Relaxed structures from a DFT study of randomly placed interstitial N atoms in Al3Sc (Pm-3m); 5.8 per 100 lattice sites

They can include metastable forms, forms that only their symmetry keeps from distorting, and reference structures, such as a clean host or a free molecule. Many lattices were held, and may come from another functional. Learned potentials proposed many of the starting structures, and made any amorphous part.

A periodic cell (156 Al, 12 N and 52 Sc atoms), relaxed in PBEsol with the lattice free:
220
Lattice="0.0002 8.1766 -12.2977 0.0084 12.2798 8.2084 16.385 0.0078 0.005" pbc="T T T"
Sc 12.147 8.189 -12.28
Sc 0.117 8.186 -12.15
Sc 8.185 8.173 -12.196
Al 14.325 8.209 -10.251
Al 2.109 8.181 -10.188
Al 6.13 8.179 -10.212
Al 10.213 8.175 -10.176
Al 0.012 10.241 -10.197
Al 4.12 10.223 -10.238
Al 8.167 10.234 -10.203
Al 12.284 10.207 -10.202
Al 2.072 6.14 -8.186
Al 6.133 6.13 -8.19
Al 10.236 6.13 -8.186
Al 14.332 6.127 -8.204
Sc 0 8.174 -8.189
Sc 4.105 8.184 -8.181
Sc 8.169 8.178 -8.173
Sc 12.306 8.189 -8.172
Al 2.051 10.235 -8.182
Al 6.139 10.23 -8.196
Al 10.231 10.236 -8.175
Al 14.352 10.242 -8.171
Sc 4.102 12.261 -8.194
Sc 8.177 12.288 -8.179
Sc 12.302 12.257 -8.216
Sc 16.383 12.29 -8.208
Al 2.076 14.291 -8.187
Al 10.277 14.28 -8.205
Al 14.317 14.314 -8.192
Al 6.14 4.1 -6.152
Al 4.089 6.135 -6.168
Al 8.168 6.123 -6.16
Al 12.3 6.15 -6.206
Al 2.089 8.199 -6.174
Al 6.105 8.181 -6.159
Al 8.171 10.244 -6.177
Al 0.026 10.278 -6.163
Al 12.29 10.25 -6.161
Al 6.114 12.278 -6.168
Al 10.272 12.273 -6.182
Al 14.34 12.282 -6.161
Al 8.198 14.328 -6.165
N 8.194 16.331 -6.168
Al 0.019 6.13 -6.129
Al 10.197 8.186 -6.15
Al 14.382 8.187 -6.148
Al 4.095 10.241 -6.144
Al 2.057 12.288 -6.138
Al 4.104 14.307 -6.148
Al 12.288 14.303 -6.144
Al 16.387 14.305 -6.124
Al 2.079 16.362 -6.138
Al 6.175 16.393 -6.136
Al 10.216 16.396 -6.135
Al 14.311 16.377 -6.145
Sc 12.316 4.143 -4.204
Sc 8.193 12.292 -4.187
Sc 16.375 3.946 -4.059
Sc 4.08 4.11 -4.103
Sc 8.199 4.109 -4.089
N 0.021 6.132 -4.071
Al 2.049 6.126 -4.111
Al 6.095 6.129 -4.096
Al 10.189 6.154 -4.13
Al 14.409 6.151 -4.12
Sc 4.076 8.18 -4.099
Sc 8.038 8.203 -4.086
N 10.183 8.182 -4.072
Sc 12.291 8.182 -4.095
N 14.41 8.195 -4.065
Sc 0.172 8.309 -4.076
Al 6.095 10.245 -4.103
Al 10.205 10.216 -4.119
Al 14.374 10.247 -4.097
Al 2.121 10.301 -4.09
Sc 12.281 12.238 -4.084
Sc 0.004 12.273 -4.075
Sc 4.126 12.303 -4.087
Al 2.053 14.328 -4.089
Al 6.137 14.318 -4.085
Al 10.262 14.297 -4.088
Al 14.34 14.332 -4.087
Sc 0.01 16.411 -4.127
Sc 4.13 16.362 -4.094
Sc 12.266 16.38 -4.096
Al 2.103 18.394 -4.076
Al 6.151 18.404 -4.095
Al 10.209 18.399 -4.088
Al 14.322 18.42 -4.077
N 14.348 20.413 -4.09
Sc 8.198 16.32 -3.986
Al 8.167 2.043 -2.06
Al 4.132 2.065 -2.062
Al 6.129 4.095 -2.057
Al 0.055 6.117 -2.06
Al 0.018 2.002 -2.012
Al 12.275 2.076 -2.041
Al 14.322 4.03 -1.998
Al 2.117 4.077 -2.038
Al 10.246 4.104 -2.047
N 12.294 4.127 -2.037
Al 4.101 6.141 -2.028
Al 8.154 6.145 -2.034
Al 12.291 6.123 -2.043
Al 2.103 8.2 -2.007
Al 6.086 8.188 -2.029
Al 10.198 8.191 -2.034
Al 14.392 8.213 -2.033
Al 4.114 10.224 -2.041
Al 8.16 10.243 -2.017
Al 12.288 10.228 -2.02
Al 0.035 10.268 -1.993
N 8.206 12.245 -2.019
Al 2.074 12.295 -2.042
Al 6.166 12.278 -2.039
Al 10.234 12.263 -2.025
Al 14.338 12.283 -2.026
Al 0.006 14.336 -2.049
Al 4.106 14.343 -2.037
Al 8.203 14.276 -2.006
Al 12.294 14.337 -2.044
Al 2.055 16.367 -2.049
Al 6.124 16.362 -2.01
Al 10.273 16.36 -2.014
Al 14.349 16.379 -2.03
Al 0.03 18.393 -1.996
Al 4.113 18.413 -2.037
Al 8.188 18.396 -1.995
Al 12.275 18.408 -2.019
Al 10.186 2.044 0.036
Al 14.335 2.044 0.032
Al 2.122 2.056 0.024
Al 6.135 2.054 0.014
Sc 0.123 4.075 -0.008
Sc 4.119 4.093 0.005
Sc 8.198 4.067 -0.026
N 14.329 4.169 -0.001
Al 2.099 6.141 0.005
Al 6.143 6.137 -0.006
Al 10.187 6.15 -0.003
Al 14.355 6.149 0.01
Sc 0.02 8.165 -0.008
Sc 4.098 8.188 0.015
Sc 8.179 8.205 0.007
Sc 12.3 8.152 -0.05
Al 2.074 10.226 0.016
Al 6.115 10.216 0.013
Al 10.28 10.219 0.015
Al 14.333 10.229 0.023
Sc 0.009 12.267 0.018
Sc 4.115 12.28 -0.008
Sc 12.284 12.265 -0.021
Al 2.06 14.328 -0.011
Al 6.135 14.334 0.026
Al 10.266 14.336 0.013
Al 14.349 14.329 -0.015
Sc 0.017 16.383 0.004
Sc 4.099 16.37 0.007
Sc 8.194 16.363 -0.009
Sc 12.307 16.376 0.014
Sc 12.167 4.108 0.117
Sc 8.205 12.269 0.15
Al 6.149 4.089 2.05
Al 14.354 4.075 2.026
Al 0.029 6.122 2.039
Al 8.18 6.081 1.993
Al 2.063 8.168 2.046
Al 6.12 8.164 2.018
Al 10.274 8.176 1.997
Al 14.33 8.175 2.049
Al 4.1 10.236 2.043
Al 12.302 10.236 2.039
Al 2.094 12.283 2.016
Al 14.303 12.281 2.03
Al 12.303 14.312 2.035
Al 0.012 14.352 1.985
Al 8.197 14.411 2.035
Al 2.067 16.366 2.042
Al 10.233 16.391 2.012
Al 14.361 16.39 2.017
Al 2.086 4.085 2.064
Al 10.177 4.087 2.097
Al 4.106 6.14 2.064
Al 12.279 6.174 2.092
Al 8.197 10.214 2.085
Al 16.388 10.222 2.078
Al 6.098 12.288 2.052
Al 10.312 12.287 2.06
Al 4.103 14.322 2.059
Sc 8.2 8.054 3.973
Sc 0.016 12.417 3.988
Sc 8.202 12.403 3.962
Al 6.11 6.105 4.081
Sc 16.384 8.082 4.099
Sc 4.119 8.19 4.114
Sc 12.275 8.21 4.116
Al 2.052 10.22 4.096
Al 6.154 10.235 4.117
N 8.189 10.223 4.118
Al 10.233 10.246 4.116
Al 14.345 10.23 4.116
N 16.389 10.271 4.107
Sc 4.102 12.261 4.125
Al 2.111 14.33 4.098
Al 14.312 14.325 4.095
Al 6.115 14.373 4.092
Al 10.275 14.379 4.076
Sc 12.305 12.295 4.174
Al 8.186 10.237 6.129
Al 0.023 10.259 6.124
N 8.167 12.321 6.114
Al 4.112 10.22 6.176
Al 12.279 10.229 6.172
Al 6.16 12.246 6.158
Al 10.181 12.245 6.175
N 0.022 12.265 6.177
Al 2.071 12.283 6.164
Al 14.358 12.313 6.207
Sc 4.121 12.278 8.197

A periodic cell (156 Al, 12 N and 52 Sc atoms), relaxed in PBEsol with the lattice free:
220
Lattice="-12.3322 -8.2066 -4.0892 -8.2103 4.0995 12.2417 -4.1108 12.3042 -8.1668" pbc="T T T"
Al -14.386 4.085 -10.225
Al -12.298 6.118 -10.164
Al -14.364 -2 -8.172
Al -14.388 2.058 -8.165
Sc -16.427 4.116 -8.189
Sc -12.345 4.112 -8.164
Al -14.385 6.154 -8.15
Sc -12.23 8.185 -8.164
Sc -8.215 8.196 -8.175
Al -6.189 10.238 -8.206
Al -10.231 6.121 -8.141
Al -8.221 10.275 -6.155
Al -12.299 -2.032 -6.138
Al -14.377 0.019 -6.124
Al -10.277 -0.013 -6.143
Al -16.448 2.062 -6.116
Al -12.319 2.056 -6.129
Al -18.505 4.095 -6.144
Al -14.389 4.098 -6.104
Al -10.264 4.094 -6.123
Al -16.459 6.124 -6.113
Al -12.31 6.132 -6.111
Al -8.207 6.165 -6.116
Al -14.361 8.19 -6.135
Al -10.234 8.201 -6.119
Al -6.163 8.24 -6.131
Al -4.133 10.26 -6.121
Al -6.208 12.306 -6.148
Sc -12.274 -4.128 -4.094
Al -14.343 -2.042 -4.114
Al -10.259 -2.039 -4.087
Sc -16.454 -0.005 -4.08
Sc -12.3 0.005 -4.098
Sc -8.17 -0.033 -4.112
Al -18.51 2.038 -4.089
Al -14.366 2.035 -4.09
Al -10.248 2.049 -4.105
Al -6.189 2.108 -4.067
Sc -16.434 4.08 -4.063
Sc -12.327 4.1 -4.087
Sc -8.199 4.111 -4.078
Sc -4.116 4.278 -4.069
Al -18.489 6.14 -4.1
Al -14.38 6.137 -4.098
Al -10.262 6.153 -4.09
Al -6.178 6.235 -4.076
Sc -16.42 8.187 -4.123
Sc -12.317 8.19 -4.113
Sc -8.217 8.226 -4.088
Sc -4.106 8.241 -4.077
Al -14.385 10.2 -4.094
Al -10.268 10.233 -4.091
Al -6.175 10.281 -4.09
Sc -8.275 12.336 -4.108
Al -12.354 -6.165 -2.059
Al -14.354 -4.112 -2.096
Al -16.439 -2.079 -2.089
Al -12.316 -2.055 -2.095
Al -14.385 -0.001 -2.107
Al -10.257 -0.011 -2.089
Al -12.326 2.05 -2.101
Al -4.096 2.113 -2.076
Al -18.53 4.103 -2.075
Al -10.263 4.104 -2.08
Al -6.179 4.156 -2.056
Al -20.529 6.144 -2.066
Al -16.441 6.172 -2.084
Al -12.303 6.157 -2.061
Al -8.232 6.177 -2.059
Al -18.443 8.182 -2.068
Al -14.368 8.16 -2.077
Al -6.169 8.221 -2.058
Al -8.221 10.26 -2.054
Al -10.276 -4.102 -1.988
Al -8.221 -2.039 -1.999
Al -6.24 0.017 -2.018
Al -16.447 2.029 -2.037
Al -8.254 2.029 -2.043
Al -14.368 4.104 -2.037
Al -1.991 4.13 -2.046
Al -4.086 6.228 -2.04
Al -10.269 8.196 -2.038
Al -16.418 10.15 -2.041
Al -12.325 10.201 -2.025
Al -10.275 12.293 -2.031
Al -8.21 14.331 -2.032
Sc -12.356 0.019 -0.119
Sc -4.121 0.041 -0.08
N -6.185 4.091 -0.09
Al -14.401 -6.193 -0.016
Sc -16.32 -4.096 -0.027
Sc -12.436 -4.109 0.005
N -10.29 -4.119 0.034
Al -14.373 -2.058 -0.044
Al -10.269 -2.078 -0.016
Al -6.153 -2.027 -0.008
Sc -16.45 -0.137 -0.024
Sc -8.237 0.011 0.025
Sc -0.097 -0.005 -0.045
Al -18.482 2.026 -0.026
N -16.417 2.049 -0.008
Al -10.288 2.023 -0.013
Al -14.397 2.07 -0.045
Al -6.178 2.084 0.03
Al -2.033 2.081 -0.034
Sc -20.529 4.109 -0.014
N -14.383 4.092 0.012
Sc -12.201 4.092 -0.001
Sc -8.338 4.092 0.02
Sc -4.021 4.11 -0.046
Sc -16.552 4.215 -0.007
Al -14.367 6.131 -0.004
Al -6.171 6.125 0.027
Al -22.59 6.165 -0.024
Al -18.515 6.184 -0.008
Al -10.262 6.177 0.005
N -22.602 8.186 -0.026
Sc -20.453 8.219 -0.004
Sc -16.41 8.154 0
Sc -12.328 8.157 0.011
Sc -8.206 8.199 -0.009
Al -18.452 10.191 0.01
Al -14.35 10.178 0.01
Al -10.283 10.244 0.001
Sc -12.354 12.323 -0.017
Sc -8.221 12.292 -0.009
Al -10.232 14.313 -0.016
Al -16.405 -2.098 2.025
Al -8.202 -2.086 2.038
Al -12.347 -2.034 2.042
Al -18.502 -0.018 2.029
Al -14.339 -0.014 2.004
N -12.311 0.007 2.04
Al -6.172 0.003 2.024
Al -20.54 2.061 2.045
Al -16.466 2.052 1.99
Al -4.125 2.052 1.999
Al -22.592 4.135 2.034
Al -14.377 4.114 2.03
Al -6.162 4.101 2.028
Al -20.537 6.15 2.045
Al -8.216 6.184 2.033
Al -10.267 8.22 2.04
Al -6.176 8.191 2.018
Al -12.313 10.256 2.032
Al -8.225 10.254 2.02
Al -10.271 12.306 2.011
Al -12.327 14.333 2.008
Al -14.401 -4.126 2.063
Al -10.301 -0.043 2.054
Al -12.322 2.024 2.052
Al -8.248 2.065 2.074
Al -18.532 4.11 2.051
Al -10.299 4.104 2.077
Al -16.433 6.182 2.07
Al -12.32 6.156 2.092
Al -18.454 8.189 2.067
Al -14.366 8.188 2.07
Al -16.407 10.198 2.064
Al -18.449 12.257 2.064
Al -14.367 12.283 2.051
Sc -16.392 -0.002 3.95
Al -14.383 2.053 4.04
Al -6.19 2.084 4.041
Sc -16.427 4.07 4.035
Al -6.16 6.099 4.032
Sc -16.44 -4.109 4.081
Al -14.377 -2.098 4.075
Al -18.475 -2.036 4.052
Sc -8.256 -0.118 4.081
Sc -20.533 -0.011 4.078
Al -10.266 2.024 4.134
Al -18.512 2.058 4.051
N -8.227 2.059 4.099
Sc -20.547 4.121 4.072
Sc -12.317 4.069 4.141
N -6.171 4.08 4.131
Sc -8.338 4.218 4.117
Al -18.482 6.152 4.082
Al -14.39 6.164 4.092
Al -10.312 6.229 4.123
Sc -16.404 8.194 4.105
Sc -12.329 8.244 4.105
Sc -8.195 8.199 4.073
Al -14.368 10.271 4.077
Al -10.252 10.29 4.076
Sc -12.31 12.342 4.065
Sc -12.352 -0.015 4.204
Al -14.424 4.1 6.048
Al -18.477 -4.098 6.113
Al -20.536 -2.053 6.089
Al -16.41 -2.037 6.107
Al -10.279 -0.064 6.146
Al -18.461 -0.015 6.101
N -16.446 -0.003 6.128
Al -16.433 2.014 6.081
Al -12.386 2.002 6.147
Al -8.205 2.026 6.117
Al -6.11 4.101 6.114
Al -16.433 6.138 6.098
Al -12.35 6.228 6.127
Al -8.23 6.212 6.143
Al -14.383 8.249 6.131
Al -10.253 8.257 6.113
Al -12.314 10.326 6.109
Al -14.424 -0.063 6.155
Al -10.289 4.133 6.156
Sc -12.515 4.102 8.138
N -10.314 4.078 8.141
Sc -8.088 4.088 8.134
N -12.327 6.212 8.149
Al -18.488 -2.098 8.174
Sc -12.319 -0.169 8.154
Al -14.394 1.967 8.205
N -12.33 1.993 8.155
Al -10.288 2.044 8.171
Al -10.273 6.149 8.152
Sc -16.434 -0.048 8.3
Al -10.276 4.11 10.149
Al -12.342 1.991 10.196

A periodic cell (156 Al, 12 N and 52 Sc atoms), relaxed in PBEsol with the lattice free:
220
Lattice="-4.0877 12.2885 0.0006 0.0073 0.0016 -16.4066 -16.3702 -4.1025 0.0076" pbc="T T T"
Sc -8.159 -0.134 -16.39
Sc -16.261 -0.045 -16.393
Sc -4.083 0.029 -16.403
Al -6.166 1.994 -16.368
Al -10.174 2.067 -16.394
Sc -16.345 4.061 -16.378
Sc -4.222 4.089 -16.365
N -2.065 4.099 -16.4
Al -2.029 6.119 -16.403
Sc -4.055 8.205 -16.402
Al -12.267 -2.03 -14.366
Al -10.219 -0.008 -14.356
Al -6.109 -0.018 -14.351
N -12.27 4.082 -14.362
Al -10.262 4.109 -14.405
Al -2.025 4.095 -14.377
Al -8.188 6.205 -14.392
Al -14.354 8.17 -14.354
Al -10.221 8.17 -14.371
Al -6.122 8.232 -14.402
Al -12.269 10.151 -14.36
Al -8.165 10.239 -14.386
Al -4.088 10.262 -14.352
N -4.092 12.279 -14.362
Al -16.337 -2.086 -14.343
Al -14.279 -0.005 -14.341
Al -2.031 0.001 -14.341
Al -16.331 2.021 -14.332
Al -8.189 2.028 -14.347
Al -4.094 2.036 -14.325
Al -12.269 2.056 -14.347
Al -18.376 4.094 -14.322
Al -14.303 4.083 -14.333
Al -6.148 4.101 -14.289
Al -16.367 6.135 -14.342
Al -12.294 6.122 -14.338
Al -4.067 6.195 -14.338
Al -18.426 8.193 -14.349
Sc -8.165 8.185 -12.397
Al -10.241 -2.094 -12.31
Al -14.304 -2.035 -12.278
Sc -8.205 -0.124 -12.323
Sc -16.358 -0.03 -12.317
Sc -12.246 0.011 -12.31
Sc -4.085 -0.003 -12.312
Al -14.306 2.023 -12.276
Al -10.202 2.015 -12.335
Al -2.04 2.036 -12.286
Al -18.362 2.078 -12.3
N -8.196 2.078 -12.259
Al -6.177 2.062 -12.331
Sc -16.337 4.091 -12.299
N -6.164 4.112 -12.273
Sc -3.975 4.119 -12.315
Sc -8.337 4.239 -12.332
Al -18.4 6.135 -12.287
Al -14.331 6.148 -12.283
Al -6.141 6.14 -12.32
Al -10.279 6.205 -12.299
Sc -16.383 8.198 -12.307
Sc -12.279 8.165 -12.302
Sc -4.108 8.198 -12.291
Al -10.219 10.217 -12.325
Al -6.13 10.242 -12.303
Sc -16.366 -4.085 -12.193
Sc -12.25 4.08 -12.178
Al -10.259 -0.024 -10.262
Al -6.132 -0.018 -10.278
Al -16.352 2.027 -10.29
Al -4.1 1.985 -10.259
Al -8.192 2.056 -10.273
Al -18.434 4.108 -10.289
Al -6.125 4.083 -10.277
Al -1.995 4.085 -10.259
Al -16.364 6.162 -10.272
Al -12.261 10.208 -10.272
Al -16.349 -2.025 -10.202
Al -12.272 -2.049 -10.233
Al -14.311 -0.008 -10.235
Al -2.05 0 -10.218
Al -12.272 2.019 -10.195
Al -14.324 4.088 -10.245
Al -10.26 4.12 -10.185
Al -12.27 6.149 -10.217
Al -4.071 6.149 -10.233
Al -8.198 6.191 -10.24
Al -18.383 8.211 -10.212
Al -14.304 8.185 -10.245
Al -10.203 8.202 -10.243
N -8.158 8.199 -10.229
Al -6.149 8.226 -10.232
Al -8.187 10.228 -10.247
Al -4.1 10.276 -10.239
Sc -8.183 -0.004 -8.319
Sc -16.408 4.087 -8.313
Sc -16.362 -4.094 -8.184
Al -10.222 -2.07 -8.209
Al -14.329 -2.042 -8.178
Sc -16.381 0.029 -8.172
Sc -12.256 -0.023 -8.159
Sc -4.124 -0.019 -8.186
Al -14.317 2.027 -8.216
Al -6.129 2.014 -8.233
Al -2.036 2.024 -8.188
Al -10.257 2.056 -8.211
Sc -4.092 3.989 -8.224
Sc -12.301 4.106 -8.185
Sc -8.154 4.088 -8.204
Al -10.213 6.137 -8.168
N -4.097 6.149 -8.2
Al -2.075 6.144 -8.229
Al -18.41 6.183 -8.206
Al -14.308 6.158 -8.21
Al -6.108 6.153 -8.163
Sc -16.348 8.184 -8.167
Sc -12.246 8.211 -8.185
Sc -4.091 8.306 -8.195
Al -10.221 10.238 -8.196
Al -6.134 10.291 -8.172
Sc -8.141 8.194 -8.074
Al -16.356 -2.031 -6.155
Al -8.184 -2.033 -6.16
Al -14.302 0.015 -6.155
Al -10.201 0.017 -6.155
Al -12.283 2.076 -6.157
N -16.36 4.08 -6.173
Al -16.371 6.1 -6.166
Al -4.087 6.126 -6.165
Al -18.429 8.191 -6.154
Al -14.296 8.168 -6.168
Al -12.267 -2.084 -6.138
N -8.197 -0.007 -6.142
Al -6.17 -0.008 -6.141
Al -2.058 0.014 -6.14
Al -8.178 2.027 -6.147
Al -4.099 2.029 -6.138
Al -16.376 2.062 -6.127
Al -18.392 4.102 -6.145
Al -14.344 4.1 -6.146
Al -10.247 4.095 -6.135
Al -6.134 4.076 -6.144
Al -2.047 4.078 -6.129
Al -8.177 6.114 -6.101
Al -12.268 6.169 -6.139
Al -10.216 8.19 -6.121
Al -6.11 8.207 -6.1
Al -8.184 10.24 -6.113
Al -4.081 10.29 -6.133
Sc -16.35 -4.08 -4.099
N -12.256 -2.073 -4.126
Al -10.253 -2.062 -4.065
Al -14.282 -2.041 -4.103
Sc -16.346 0.02 -4.1
Sc -4.108 -0.008 -4.101
Sc -12.242 0.093 -4.126
Al -2.034 2.043 -4.103
Al -14.317 2.058 -4.094
Al -10.243 2.071 -4.07
Al -6.112 2.052 -4.082
Sc -12.284 4.096 -4.085
Sc -8.187 4.07 -4.084
Sc -4.076 4.097 -4.11
Al -18.436 6.128 -4.082
Al -14.299 6.119 -4.097
Al -6.143 6.14 -4.112
Al -2.04 6.135 -4.088
Al -10.227 6.161 -4.102
Sc -16.355 8.058 -4.118
Sc -12.295 8.206 -4.115
Sc -8.175 8.2 -4.107
Sc -4.062 8.188 -4.122
Al -10.235 10.229 -4.077
Al -6.126 10.246 -4.096
Sc -8.205 -0.012 -3.971
Sc -16.405 4.091 -4.009
Al -12.273 -2.057 -2.075
Al -16.345 -2.042 -2.078
Al -14.291 0.001 -2.054
Al -2.055 0.007 -2.097
Al -12.267 2.047 -2.076
Al -4.098 2.028 -2.081
Al -14.369 4.085 -2.069
Al -6.112 4.116 -2.097
Al -12.283 6.168 -2.095
Al -8.165 6.183 -2.092
Al -4.09 6.161 -2.075
Al -18.403 8.183 -2.064
Al -10.232 8.179 -2.076
Al -6.121 8.206 -2.066
Al -8.176 10.244 -2.052
Al -4.092 10.237 -2.082
Al -10.24 0 -2.019
Al -6.114 -0.027 -2.035
Al -16.362 2.035 -2.028
Al -8.174 2.037 -2.029
Al -18.428 4.071 -2.022
Al -10.23 4.109 -2.045
Al -2.034 4.097 -2.037
Al -16.377 6.117 -2.003
Al -14.315 8.168 -2.034
Al -12.271 10.183 -2.011
Sc -16.375 -4.079 -0.106
Sc -12.397 4.122 -0.114
Al -14.288 -2.055 -0.016
Al -10.232 -2.088 -0.001
Sc -12.243 0.04 0.004
Al -14.322 2.017 0.002
N -8.181 2.053 -0.032
Al -2.066 2.075 -0.032
N -10.211 4.101 -0.01
Sc -8.025 4.204 -0.015
Al -18.399 6.113 0.002
Al -10.221 6.134 -0.025
Al -14.375 6.158 0.003
Al -6.107 6.239 -0.019
Sc -12.278 8.13 0.003
Sc -16.394 8.183 0.005
Sc -8.179 8.182 -0.017
Al -10.21 10.177 -0.005
Al -6.143 10.247 -0.025
